Relaxed surfaces of Ru4SnSiGe2 (P1)

Miller indices refer to the conventional cell with roughly a = 4.9 Å, b = 4.9 Å, c = 4.9 Å, alpha = 90.0°, beta = 90.0°, gamma = 90.0°. A slab's termination, or an adsorbate's site, needn't be the most stable one. Unless it was free, the lattice is the bulk crystal's, which may come from another functional.

A (021) slab (10 Ge, 20 Ru, 5 Si and 5 Sn atoms), relaxed in r2SCAN with the first 10 atoms held:
40
Lattice="4.8988 0 0 -0.229 10.8374 0 0 0 24.0675" pbc="T T F"
Si 3.377 1.006 10.183
Ru 1.877 5.619 11.739
Ge 0.775 10.748 11.659
Ru 0.652 8.242 11.826
Ge 1.784 2.754 12.018
Sn 4.216 4.574 12.082
Ru 4.409 1.792 12.237
Ru 3.022 9.873 12.26
Si 3.294 7.475 12.408
Ge 0.922 6.38 13.884
Sn 4.291 2.466 7.211
Ge 0.563 8.509 7.194
Ru 1.864 3.363 7.504
Ge 1.898 0.727 7.601
Ru 0.64 6.027 7.673
Ru 2.985 7.755 7.847
Si 3.124 5.374 7.939
Ru 4.253 10.593 7.865
Ge 0.799 4.26 9.513
Ru 1.738 10.021 9.531
Ru 0.711 1.792 9.58
Ge 1.638 7.11 9.771
Sn 4.084 8.963 9.85
Ru 4.212 6.185 10.05
Ru 3.094 3.382 10.061
Ru 1.975 1.255 13.985
Ru 0.83 3.88 14.03
Ge 1.675 9.184 14.166
Sn 4.371 0.203 14.288
Ru 3.243 5.547 14.469
Ru 4.297 8.205 14.472
Si 3.432 3.082 14.579
Ru 1.967 7.663 16.033
Ru 0.782 10.258 16.179
Ru 3.311 1.245 16.441
Ge 0.927 1.944 16.364
Ge 1.874 4.826 16.415
Ru 4.364 3.98 16.537
Si 3.194 9.648 16.616
Sn 4.381 6.771 16.796

A (10-2) slab (10 Ge, 20 Ru, 5 Si and 5 Sn atoms), relaxed in r2SCAN with the first 8 atoms held:
40
Lattice="4.9205 0 0 0.2759 11.0833 0 0 0 23.778" pbc="T T F"
Ge 1.888 11.046 11.541
Ru 1.811 2.439 11.593
Ru 0.755 5.29 11.561
Ge 3.373 6.264 11.881
Si 0.988 8.074 11.883
Ru 4.281 0.745 12.181
Sn 4.175 3.327 12.237
Ru 3.195 9.047 12.178
Ge 2.29 8.718 6.993
Ge 1.845 2.223 7.199
Sn 4.343 5.85 7.55
Ru 4.687 8.665 7.519
Si 0.907 10.717 7.584
Ru 1.843 4.59 7.728
Ru 3.043 0.19 7.843
Ru 4.388 3.109 7.908
Ge 1.816 6.602 9.309
Ru 0.632 0.969 9.475
Ru 1.896 9.089 9.458
Ge 3.235 1.865 9.685
Si 0.862 3.724 9.733
Ru 3.24 4.682 9.994
Ru 4.495 7.361 10.021
Sn 4.328 9.96 9.986
Ge 1.671 4.353 13.677
Ru 1.869 6.833 13.72
Ru 0.871 9.703 13.731
Si 0.71 1.432 14.044
Ge 3.436 10.684 14.096
Ru 4.264 5.161 14.235
Ru 2.971 2.4 14.367
Sn 4.233 7.748 14.438
Ru 0.584 3.108 15.792
Ru 1.622 0.307 15.862
Si 0.854 5.604 16.004
Ge 3.164 4.042 16.241
Ge 1.818 8.866 16.166
Ru 4.342 9.666 16.182
Ru 2.913 6.547 16.402
Sn 4.068 1.135 16.832

A (001) slab (6 Ge, 12 Ru, 3 Si and 3 Sn atoms), relaxed in r2SCAN with the first 8 atoms held:
24
Lattice="4.8988 0 0 0.0637 4.9201 0 0 0 27.831" pbc="T T F"
Ru 0.817 0.83 12.11
Ge 1.867 3.435 12.254
Si 3.459 1.029 13.053
Ru 4.492 3.222 13.218
Ru 2.106 4.552 14.445
Ge 1.087 1.896 14.673
Sn 4.445 4.416 15.537
Ru 3.333 2.066 15.721
Ge 1.622 3.304 7.357
Ru 0.9 0.853 7.484
Si 3.359 0.722 8.067
Ru 4.172 3.055 8.273
Ru 1.952 4.345 9.65
Ge 0.958 1.792 9.748
Sn 4.32 4.258 10.617
Ru 3.188 1.912 10.839
Ru 0.972 0.995 17.006
Ge 2.012 3.565 17.131
Si 3.642 1.111 17.973
Ru 4.643 3.473 18.101
Ru 2.181 4.615 19.305
Ge 1.169 2.03 19.594
Ru 3.551 1.998 20.161
Sn 4.515 4.464 20.671

A (01-1) slab (8 Ge, 16 Ru, 4 Si and 4 Sn atoms), relaxed in r2SCAN with the first 12 atoms held:
32
Lattice="4.8988 0 0 -0.2101 7.0491 0 0 0 27.5395" pbc="T T F"
Ru 4.199 0.056 12.036
Ru 1.603 5.297 12.078
Ge 1.574 0.573 12.876
Ru 2.894 2.66 12.853
Ge 0.648 3.51 13.489
Si 3.02 5.26 14.051
Sn 4.006 1.098 14.619
Ru 0.378 6.058 14.59
Ru 1.667 1.76 15.498
Ru 4.052 3.568 15.456
Ge 1.428 4.086 16.297
Ru 2.748 6.172 16.273
Si 3.062 5.383 7.426
Sn 4.169 1.164 7.466
Ru 0.512 6.038 7.863
Ru 1.783 1.659 8.663
Ru 3.969 3.539 8.69
Ge 1.463 4.063 9.139
Ru 2.773 6.288 9.561
Ge 0.682 0.009 10.053
Si 3.197 1.756 10.566
Ru 0.563 2.551 11.131
Sn 3.932 4.598 11.172
Ge 0.472 6.969 16.947
Si 3.052 1.754 17.4
Ru 0.4 2.482 17.911
Sn 3.767 4.611 18.255
Ru 4.024 0.134 18.83
Ru 1.349 5.264 18.78
Ru 2.859 2.471 19.598
Ge 1.534 0.449 19.726
Ge 0.575 3.309 20.215

A (102) slab (10 Ge, 20 Ru, 5 Si and 5 Sn atoms), relaxed in r2SCAN with the first 10 atoms held:
40
Lattice="4.9205 0 0 0.0221 10.8249 0 0 0 24.0603" pbc="T T F"
Ge 3.459 0.968 10.198
Si 1.096 10.707 11.645
Ru 2.045 5.582 11.743
Ru 0.926 8.266 11.827
Ge 1.91 2.741 12.011
Sn 4.41 4.535 12.069
Ru 3.302 9.887 12.247
Ru 4.578 1.759 12.253
Ge 3.544 7.426 12.416
Si 1.159 6.339 13.862
Sn 4.379 2.422 7.26
Si 0.876 8.512 7.415
Ru 1.932 3.336 7.52
Ge 1.905 0.701 7.592
Ru 0.845 6.108 7.692
Ge 3.339 5.351 7.767
Ru 3.257 7.803 7.877
Ru 4.567 10.52 7.858
Si 1.004 4.271 9.481
Ru 1.956 9.983 9.542
Ru 0.809 1.837 9.584
Ge 1.877 7.091 9.786
Sn 4.338 8.953 9.891
Ru 4.457 6.131 10.032
Ru 3.212 3.403 10.06
Ru 2.048 1.198 13.945
Ru 1.018 3.907 14.027
Ge 1.975 9.198 14.18
Sn 4.445 0.151 14.292
Ge 3.579 3.051 14.547
Ru 3.464 5.557 14.451
Ru 4.668 8.157 14.492
Ru 2.249 7.616 15.985
Si 1.057 1.923 16.154
Ru 1.096 10.299 16.195
Ru 3.41 1.303 16.421
Ge 2.097 4.808 16.413
Ru 4.635 3.943 16.546
Sn 4.686 6.705 16.762
Ge 3.499 9.638 16.814

A (210) slab (10 Ge, 20 Ru, 5 Si and 5 Sn atoms), relaxed in r2SCAN with the first 11 atoms held:
40
Lattice="4.9047 0 0 -0.1528 10.9349 0 0 0 23.9629" pbc="T T F"
Ge 3.47 1.022 10.146
Ru 2.009 5.694 11.641
Ge 0.971 10.88 11.614
Ru 0.867 8.365 11.743
Si 1.896 2.816 11.966
Sn 4.36 4.632 12.027
Ru 4.59 1.866 12.198
Ru 3.2 10.011 12.229
Ge 3.467 7.559 12.349
Ru 2.158 1.296 13.843
Ge 1.12 6.483 13.817
Sn 4.396 2.401 7.177
Ge 0.754 8.667 7.203
Ru 1.972 3.298 7.467
Si 1.856 0.801 7.701
Ge 3.27 5.417 7.745
Ru 0.812 6.209 7.682
Ru 4.416 10.692 7.837
Ru 3.105 7.874 7.864
Ge 0.938 4.347 9.435
Ru 1.879 10.114 9.456
Ru 0.827 1.872 9.575
Si 1.779 7.175 9.736
Sn 4.241 9.052 9.823
Ru 4.376 6.277 10.006
Ru 3.184 3.447 10.059
Ru 1.057 3.976 13.921
Si 1.905 9.308 14.118
Sn 4.552 0.217 14.217
Ru 3.465 5.652 14.406
Ru 4.573 8.348 14.424
Ge 3.635 3.14 14.533
Ru 2.159 7.734 15.894
Si 1.945 5.081 16.118
Ru 1.094 10.392 16.056
Ru 3.551 1.326 16.347
Ge 1.182 2.01 16.286
Ru 4.728 4.118 16.502
Sn 4.583 6.843 16.715
Ge 3.475 9.76 16.666

A (101) slab (6 Ge, 12 Ru, 3 Si and 3 Sn atoms), relaxed in r2SCAN with the first 8 atoms held:
24
Lattice="4.9205 0 0 0.0855 6.8273 0 0 0 24.4396" pbc="T T F"
Ge 1.91 5.108 10.726
Si 1.074 2.285 11.308
Ru 4.578 4.258 11.274
Ru 3.28 1.705 12.144
Ru 0.904 0.036 12.274
Ru 2.109 4.297 13.066
Ge 3.608 6.259 13.103
Sn 4.473 3.412 13.714
Ge 2.135 0.628 7.171
Ru 4.589 0.764 7.805
Si 0.788 5.475 7.933
Ru 3.146 5.164 8.628
Ru 0.827 3.343 8.873
Ge 3.387 2.825 9.203
Ru 1.959 0.892 9.635
Sn 4.312 0.021 10.23
Ge 1.968 1.662 14.174
Ru 4.655 0.813 14.792
Si 1.196 5.648 15.063
Ru 3.527 5.152 15.561
Ru 1.092 3.355 15.748
Ru 2.223 0.732 16.366
Ge 3.548 2.845 16.522
Sn 4.684 0.066 17.391

A (010) slab (6 Ge, 12 Ru, 3 Si and 3 Sn atoms), relaxed in r2SCAN with the first 8 atoms held:
24
Lattice="4.9047 0 0 0.1462 4.8966 0 0 0 27.9056" pbc="T T F"
Ru 0.873 0.709 12.128
Si 1.9 3.321 12.299
Ge 3.474 0.901 13.117
Ru 4.593 3.115 13.255
Ru 2.162 4.346 14.486
Ge 1.127 1.751 14.727
Sn 4.513 4.23 15.609
Ru 3.356 1.924 15.778
Ru 0.997 0.822 7.485
Si 1.636 3.228 7.563
Ge 3.433 0.502 7.769
Ru 4.201 2.919 8.289
Ru 2.016 4.238 9.708
Ge 1.01 1.707 9.778
Sn 4.394 4.173 10.636
Ru 3.21 1.874 10.898
Ru 1.033 0.781 17.044
Si 2.05 3.365 17.195
Ge 3.647 0.89 18.035
Ru 4.757 3.244 18.16
Ru 2.246 4.324 19.35
Ge 1.259 1.818 19.682
Ru 3.639 1.773 20.289
Sn 4.599 4.202 20.756

A (011) slab (6 Ge, 12 Ru, 3 Si and 3 Sn atoms), relaxed in r2SCAN with the first 8 atoms held:
24
Lattice="4.8988 0 0 -0.0826 6.8406 0 0 0 24.4622" pbc="T T F"
Ge 1.784 5.134 10.735
Ge 1.004 2.328 11.32
Ru 4.409 4.295 11.255
Ru 3.251 1.695 12.173
Ru 0.881 0.012 12.293
Ru 2.024 4.344 13.063
Si 3.44 6.316 13.093
Sn 4.362 3.467 13.728
Ge 1.962 1.582 7.256
Ge 0.683 5.721 7.832
Ru 4.408 1.14 7.887
Ru 3.054 5.133 8.672
Ru 0.727 3.419 8.831
Si 3.309 2.908 9.342
Ru 1.96 0.922 9.618
Sn 4.306 0.04 10.209
Ge 1.908 1.623 14.174
Ru 4.541 0.853 14.766
Ge 1.045 5.712 15.168
Ru 3.408 5.147 15.598
Ru 1.028 3.318 15.758
Ru 2.187 0.906 16.439
Si 3.501 2.884 16.399
Sn 4.588 0.217 17.421

A (110) slab (6 Ge, 12 Ru, 3 Si and 3 Sn atoms), relaxed in r2SCAN with the first 8 atoms held:
24
Lattice="4.9047 0 0 -0.0033 6.8982 0 0 0 24.371" pbc="T T F"
Si 1.896 5.127 10.701
Ru 4.59 4.301 11.224
Ge 1.124 2.295 11.284
Ru 3.353 1.667 12.145
Ru 1.016 6.851 12.21
Ru 2.158 4.287 12.965
Ge 3.617 6.281 13.04
Sn 4.509 3.404 13.67
Si 1.842 1.568 7.412
Ru 4.415 0.952 7.805
Ge 0.806 5.719 7.769
Ru 3.135 5.183 8.672
Ru 0.937 3.419 8.757
Ge 3.475 2.865 9.244
Ru 2.034 0.825 9.614
Sn 4.391 6.864 10.179
Si 2.039 1.611 14.099
Ru 4.753 0.825 14.701
Ge 1.272 5.691 15.034
Ru 3.64 5.147 15.513
Ru 1.25 3.264 15.635
Ru 2.321 0.827 16.273
Ge 3.689 2.855 16.466
Sn 4.74 0.06 17.31

A (1-11) slab (8 Ge, 16 Ru, 4 Si and 4 Sn atoms), relaxed in r2SCAN with the first 14 atoms held:
32
Lattice="6.8279 0 0 3.3481 6.1339 0 0 0 25.3477" pbc="T T F"
Si 5.647 1.255 10.614
Sn 3.336 3.236 10.645
Ge 6.172 4.325 10.661
Ru 7.602 2.455 11.412
Ru 3.395 0.818 11.486
Ru 4.192 5.554 11.476
Ge 8.417 4.964 12.498
Ru 5.033 2.994 12.85
Si 5.585 5.287 13.434
Sn 6.755 1.134 13.465
Ge 2.763 2.223 13.481
Ru 4.192 0.353 14.232
Ru 7.61 3.452 14.296
Ru 3.334 4.85 14.306
Ru 1.61 1.139 7.445
Sn 6.645 5.313 7.547
Ge 6.233 0.343 7.91
Si 2.181 3.288 8.01
Ru 4.135 4.471 8.541
Ru 4.258 1.523 8.704
Ru 6.63 2.961 8.705
Ge 1.69 0.88 9.726
Ru 8.42 5.086 10.007
Ge 5.129 2.983 15.219
Ru 1.685 0.82 15.543
Si 2.24 3.224 16.16
Ge 6.251 0.162 16.482
Sn 6.74 5.191 16.698
Ru 4.169 1.515 16.863
Ru 4.158 4.309 16.914
Ru 6.819 2.631 16.975
Ge 1.979 1.639 18.062

A (-111) slab (8 Ge, 16 Ru, 4 Si and 4 Sn atoms), relaxed in r2SCAN with the first 14 atoms held:
32
Lattice="6.8411 0 0 3.3728 6.1203 0 0 0 24.712" pbc="T T F"
Ru 5.995 2.687 10.12
Ru 9.35 5.71 10.089
Ge 1.139 1.447 10.913
Sn 3.413 3.425 10.886
Si 7.394 4.516 10.894
Ru 5.172 5.246 11.505
Ge 5.184 1.119 11.86
Ru 2.568 1.706 12.91
Ru 6.886 3.126 12.852
Ru 9.427 4.802 12.941
Si 0.612 0.511 13.715
Ge 4.571 3.563 13.734
Sn 6.845 5.54 13.707
Ru 5.231 1.242 14.326
Ru 2.599 0.538 7.439
Ru 5.865 3.715 7.522
Ru 3.456 4.821 7.587
Sn 6.854 1.32 7.706
Ge 7.904 5.333 7.838
Si 3.938 2.395 8.06
Ru 8.54 3.13 8.822
Ge 5.174 5.279 9.166
Ru 3.479 1.014 10.067
Ge 8.555 3.201 14.646
Ru 5.989 3.725 15.722
Ru 3.516 5.357 15.668
Ru 2.738 0.699 15.853
Si 4.035 2.643 16.344
Ge 8.041 5.596 16.569
Sn 6.991 1.529 16.875
Ru 1.938 3.347 16.943
Ge 5.206 5.198 17.51
